Relaxed surfaces of InLiZn3S5 (I-4)

Miller indices refer to the conventional cell with roughly a = 12.2 Å, c = 11.0 Å. A slab's termination, or an adsorbate's site, needn't be the most stable one. Unless it was free, the lattice is the bulk crystal's, which may come from another functional.

A (130) slab (12 In, 12 Li, 60 S and 36 Zn atoms), relaxed in r2SCAN+rVV10 with the first 40 atoms held:
120
Lattice="10.9526 0 0 -5.4763 19.335 0 0 0 24.2628" pbc="T T F"
S 5.523 0.06 11.037
Zn 1.311 1.866 11.064
Zn 6.838 2.003 11.087
S -0.047 3.772 11.072
S 5.489 3.86 11.143
In 1.514 5.64 11.111
Zn 6.765 5.778 11.147
S 0 7.734 11.132
S 5.476 7.734 11.132
Zn 6.765 9.69 11.117
S 5.489 11.608 11.121
S -0.013 15.479 11.139
Li 1.355 17.405 11.112
S 5.464 19.324 11.125
In 1.514 9.828 11.153
S -0.047 11.696 11.193
Zn 6.838 13.465 11.177
Zn 1.311 13.602 11.2
S 5.523 15.408 11.227
Li -4.122 17.398 11.153
In 3.962 0.021 12.906
S 8.258 1.865 12.955
S 2.595 2.03 13.034
S 8.171 9.778 12.998
Zn 4.166 11.669 12.998
Zn -1.362 15.423 12.996
S 2.881 17.37 12.969
Zn 4.187 19.32 13.043
Li 9.598 3.846 13.062
Li 4.122 3.888 13.069
S 8.072 5.704 13.097
Zn 4.187 7.749 13.088
Zn -1.362 11.646 13.135
S -2.738 13.534 13.066
S 2.738 13.534 13.066
Zn 4.166 15.4 13.133
S -2.781 17.291 13.134
S 2.781 5.869 13.177
In -1.514 7.713 13.226
S 2.881 9.699 13.162
S 5.421 11.511 6.943
S -0.031 11.635 7.043
S 5.334 3.738 7.132
S -0.127 3.849 7.134
S 5.355 7.736 7.147
S -0.009 7.804 7.066
S 10.859 0.162 7.215
S -0.059 15.47 7.205
S 5.418 15.466 7.186
S -0.047 19.308 7.181
Li 1.232 5.766 7.315
Li 6.552 5.718 7.381
Zn 0.984 9.751 7.624
Zn 6.458 1.942 7.701
Zn 6.411 9.577 7.673
In 6.648 13.339 7.717
Zn 0.938 13.495 7.699
Zn 0.966 17.397 7.735
Zn 1.055 2.127 7.781
In -4.363 17.549 7.823
In -1.496 7.708 8.94
Zn 9.627 3.893 9.05
Zn 4.168 0.105 9.086
Zn 4.291 3.872 9.127
S 2.868 5.752 9.101
Zn 4.227 7.655 9.105
S 2.773 9.585 9.082
Li 4.146 11.515 9.087
Li -1.268 11.579 9.077
S 2.751 17.534 9.148
Zn 9.583 0.129 9.237
S 8.209 1.965 9.203
S 8.138 5.687 9.238
S 8.112 9.77 9.191
S 2.637 13.405 9.237
Zn -1.23 15.473 9.184
S 2.771 1.948 9.251
In 3.964 15.43 9.336
S -2.545 17.43 9.347
S -2.607 13.578 9.358
S 5.548 11.655 14.863
Zn 1.269 1.988 14.977
In 6.97 2.045 15.025
S 0.059 3.915 14.963
S 5.471 3.96 15.029
S 5.505 7.751 14.985
S -0.031 11.584 14.998
Zn 1.326 13.453 15.015
S -0.052 15.367 14.959
S 5.479 15.435 15.012
In 1.604 17.129 15.048
S -5.399 19.318 14.963
S 0 19.3 15.016
Zn 1.381 5.822 15.089
Zn 6.839 5.896 15.119
S 0.013 7.7 15.137
Zn 6.924 13.593 15.093
Zn -4.136 17.261 15.07
Li 1.357 9.675 15.172
Li 6.901 9.696 15.165
Zn 3.736 4.012 16.448
Zn 9.342 4.023 16.44
Zn 9.334 0.015 16.468
Zn 3.813 7.743 16.457
Zn -1.787 11.567 16.499
In 3.757 11.601 16.492
Zn -1.77 7.783 16.618
In -1.934 19.309 16.629
Li -1.579 15.294 16.812
Li 4.017 15.446 16.88
S 8.354 2.001 17.046
S 2.565 2.117 16.996
S 8.141 5.797 17.033
S 2.662 5.858 17.029
S -2.895 13.433 17.027
S 2.543 13.594 16.988
S -2.964 17.274 17.106
S 2.746 17.53 17.133
S 2.74 9.559 17.201
S 8.206 9.657 17.162

A (100) slab (8 In, 8 Li, 40 S and 24 Zn atoms), relaxed in r2SCAN+rVV10:
80
Lattice="10.9526 0 0 0 12.2285 0 0 0 26.6098" pbc="T T F"
Li 5.931 2.104 7.403
Li 8.398 7.875 7.487
S 8.075 1.045 7.62
S 3.144 1.441 7.647
S 5.875 7.292 7.711
S 10.77 7.386 7.718
In 2.128 11.796 8.604
Zn 4.616 5.815 8.76
S 0.088 3.739 8.876
Zn 9.952 5.728 8.919
Zn 7.052 11.778 8.938
S 5.512 3.722 9.049
S 2.891 9.587 8.96
S 8.063 9.762 9.028
In 9.373 2.056 9.416
Zn 1.245 7.917 9.401
Zn 4.105 2.01 9.691
Zn 6.658 7.937 9.721
S 0.067 0.034 10.108
S 2.749 6.15 10.11
S 5.369 0.035 10.362
S 8.213 6.14 10.373
Zn 1.369 4.331 10.766
Zn 6.865 4.288 10.834
Zn 4.141 10.268 10.847
In 9.585 10.228 10.873
S 8.136 2.453 11.502
S 2.747 2.566 11.463
S 0.133 8.427 11.454
S 5.433 8.527 11.549
Zn 4.036 6.748 11.989
Zn 9.661 6.674 12.129
In 1.429 0.649 12.226
Zn 6.791 0.643 12.157
S 0.077 4.891 12.615
S 5.399 4.897 12.568
S 2.848 10.939 12.693
S 8.231 11.112 12.726
Li 9.634 3.088 13.258
Li 1.407 9.135 13.331
Li 6.883 9.208 13.279
Li 4.158 3.026 13.352
S 2.754 7.231 13.884
S 8.324 7.404 13.917
S 5.553 1.223 13.994
S 10.875 1.217 14.042
In 6.906 5.466 14.383
Zn 1.314 5.472 14.453
Zn 4.185 11.668 14.481
Zn 9.512 11.595 14.621
S 8.223 3.548 15.147
S 2.66 3.662 15.107
S 10.909 9.816 15.061
S 5.609 9.916 15.156
In 4.108 8.115 15.737
Zn 1.388 1.826 15.776
Zn 6.845 1.783 15.843
Zn 9.618 8.074 15.763
S 10.845 6.079 16.248
S 2.737 12.203 16.237
S 5.543 6.081 16.502
S 8.225 12.193 16.5
Zn 9.581 4.104 16.919
Zn 1.182 10.406 16.889
In 3.896 4.059 17.194
Zn 6.721 10.426 17.208
S 0.036 2.393 17.561
S 2.587 8.581 17.582
S 8.367 8.756 17.649
Zn 4.476 0.386 17.69
S 5.564 2.376 17.734
Zn 1.576 6.565 17.672
Zn 10.092 0.299 17.85
In 7.604 6.547 18.006
S 5.293 10.957 18.892
S 0.399 11.051 18.899
S 8.62 4.673 18.963
S 2.599 5.069 18.99
Li 2.921 10.468 19.123
Li 0.455 4.011 19.207

A (101) slab (8 In, 8 Li, 40 S and 24 Zn atoms), relaxed in r2SCAN+rVV10 with the first 38 atoms held:
80
Lattice="10.2351 0 0 -2.9301 9.8068 0 0 0 30.5225" pbc="T T F"
Zn 6.637 9.648 11.7
S 8.048 1.629 11.832
Zn -0.038 8.442 11.987
S 1.482 0.437 12.251
In 3.694 7.358 12.316
S 2.107 9.18 12.596
Li 7.322 6.008 12.839
S 5.926 7.921 13.109
In 0.546 4.732 13.172
S -0.74 6.775 13.487
In 4.547 3.437 13.67
S 2.93 5.442 13.872
Zn 8.055 2.279 14.09
S 6.748 4.224 14.346
Zn 1.46 1.119 14.443
S -0.016 2.925 14.704
Li 2.195 9.805 14.916
S 3.578 1.805 15.194
Zn 5.858 8.678 15.329
S 7.322 0.629 15.511
Zn -0.79 7.386 15.756
S -2.187 9.254 15.911
In 2.933 6.24 16.329
S 1.363 8.1 16.358
Zn 6.654 4.975 16.569
S 5.258 6.861 16.693
Li -0.012 3.795 16.923
S -1.451 5.659 17.117
Zn 3.687 2.57 17.413
Zn 7.278 1.414 17.676
S 2.195 4.363 17.69
S 5.86 3.259 17.951
Zn 0.818 0.218 18.117
S 9.484 1.96 18.271
Zn 1.363 8.843 18.576
S 2.922 0.869 18.766
Li 5.146 7.599 18.968
S 3.601 9.441 19.014
S 1.37 5.094 7.187
Zn 2.982 3.711 7.567
S 5.198 3.98 7.643
S 8.599 2.836 8.093
Zn 6.411 2.192 8.155
S 2.342 1.496 8.312
In -0.035 1.122 8.549
Li 4.314 8.065 8.698
S 5.863 0.168 8.938
Zn 0.722 9.585 8.914
Zn 1.402 5.656 9.336
S 6.524 8.765 9.409
Zn 8.071 7.126 9.736
S 0.029 7.616 9.756
Zn 5.132 4.625 9.892
S 3.568 6.34 10.078
Zn 8.663 3.429 10.424
S 7.257 5.247 10.582
Li 2.242 2.194 10.837
S 0.651 3.993 10.816
Zn 5.912 0.99 11.207
S 4.48 2.828 11.253
Zn -1.477 6.432 19.343
S 7.369 8.263 19.46
S 0.728 7.023 19.887
Zn 2.188 5.158 19.973
Zn 5.824 4.01 20.158
S 4.365 5.824 20.265
In -0.604 2.83 20.609
S 8.008 4.714 20.695
Li 2.973 1.716 21.247
In 6.544 0.549 21.379
S 1.512 3.596 21.43
S 5.246 2.555 21.818
Zn 0.845 8.219 21.819
In 7.448 8.808 21.919
S 8.854 1.036 22.163
Zn 4.495 7.031 22.165
S -0.636 9.614 22.655
Li 6.779 4.719 22.756
S 2.873 8.462 22.809
S 6.419 7.05 23.287

A (111) slab (12 In, 12 Li, 60 S and 36 Zn atoms), relaxed in r2SCAN+rVV10 with the first 44 atoms held:
120
Lattice="16.4163 0 0 7.3073 14.7003 0 0 0 24.3765" pbc="T T F"
Zn 21.359 12.222 10.42
S 15.489 5.516 10.563
S 11.053 12.884 10.608
Zn 13.282 6.164 10.678
S 19.144 6.776 10.9
In 8.682 13.361 10.891
S 14.59 14.127 10.9
Zn 5.046 0.064 11.139
Zn 16.857 7.287 11.082
S 6.326 8.057 11.135
S 10.92 0.676 11.253
Zn 20.488 8.662 11.302
Zn 8.695 1.222 11.397
S 10.06 9.403 11.479
S 14.625 1.928 11.707
Li 7.72 9.89 11.748
Li 12.305 2.519 11.767
S 13.691 10.51 11.919
S 1.76 3.239 11.993
Zn 15.914 3.855 12.09
Zn 11.497 11.157 12.123
S 17.289 11.883 12.24
S 5.32 4.296 12.267
Zn 14.989 12.35 12.367
Zn 3.11 5.085 12.487
S 9.109 5.644 12.597
S 20.971 12.995 12.597
Zn 18.732 13.673 12.719
In 6.614 6.29 12.785
S 12.849 6.792 12.901
In 10.597 7.69 13.121
S 8.153 14.224 13.103
Zn 14.995 0.133 13.177
S 4.544 0.789 13.259
S 16.395 8.011 13.259
Li 2.277 1.425 13.449
Li 14.134 8.743 13.423
S 8.09 1.975 13.54
S 20.211 9.354 13.538
In 17.849 9.936 13.59
Zn 5.844 2.608 13.813
S 11.954 3.27 14.001
S 7.281 10.602 13.957
Zn 21.49 11.25 14.072
S 18.603 9.507 6.426
S 7.388 0.291 7.11
S 11.034 1.533 7.459
S 6.116 9.111 7.459
In 16.776 10.447 7.664
S 14.553 2.904 7.765
Zn 20.348 9.708 7.81
S 9.931 10.263 7.84
S 18.249 4.305 7.988
S 14.255 11.212 7.964
Zn 8.924 1.685 8.059
Zn 5.796 1.212 8.171
S 5.466 5.409 8.32
Zn 7.781 10.341 8.328
Zn 12.418 3.031 8.383
Li 15.939 4.73 8.37
Li 11.733 11.57 8.46
S 17.342 12.753 8.63
S 8.981 6.847 8.71
Zn 15.116 13.227 8.729
Zn 6.621 7.281 8.79
S 20.94 13.832 8.842
Zn 3.38 5.647 8.953
Zn 18.766 14.542 9.032
S 0.956 0.418 9.12
S 12.768 7.855 9.219
Zn 10.578 8.534 9.152
In 14.965 1.105 9.328
In 2.067 2.572 9.604
Zn 14.141 9.612 9.734
S 4.519 1.871 9.757
S 8.141 2.914 9.849
S 16.41 9.17 9.834
Li 5.909 3.865 9.965
In 9.559 4.944 9.992
S 20.014 10.429 9.984
S 11.898 4.294 10.223
Li 17.819 11.058 10.206
S 7.167 11.581 10.237
In 9.569 3.78 14.284
S 15.51 4.589 14.301
S 10.923 11.966 14.267
Zn 13.231 5.195 14.585
Zn 8.598 12.418 14.556
S 14.582 13.196 14.564
S 19.131 5.776 14.663
Zn 12.315 13.849 14.814
Zn 12.565 1.396 14.994
Zn 16.906 6.439 14.975
Zn 7.849 8.768 15.036
S 18.215 14.534 15.007
Li 4.043 7.638 15.14
Li 8.553 0.369 15.165
S 6.376 7.037 15.194
Zn 16.058 2.662 15.269
S 14.674 0.87 15.434
Zn 11.484 10.123 15.36
S 10.024 8.335 15.511
Zn 3.389 3.874 15.596
In 15.011 11.097 15.603
S 1.798 2.225 15.853
S 13.502 9.308 15.929
In 18.948 12.436 15.923
S 5.486 3.261 16.043
Zn 6.933 4.955 16.027
S 17.367 10.567 16.109
S 21.12 11.697 16.376
S 9.06 4.512 16.537
Li 22.513 13.586 16.603
In 2.58 0.005 16.691
Li 10.602 6.312 16.732
S 12.796 5.607 16.781
S 8.303 12.935 16.8
Zn 14.544 6.862 16.908
S 16.622 7.291 17.041
S 12.176 14.371 17.032
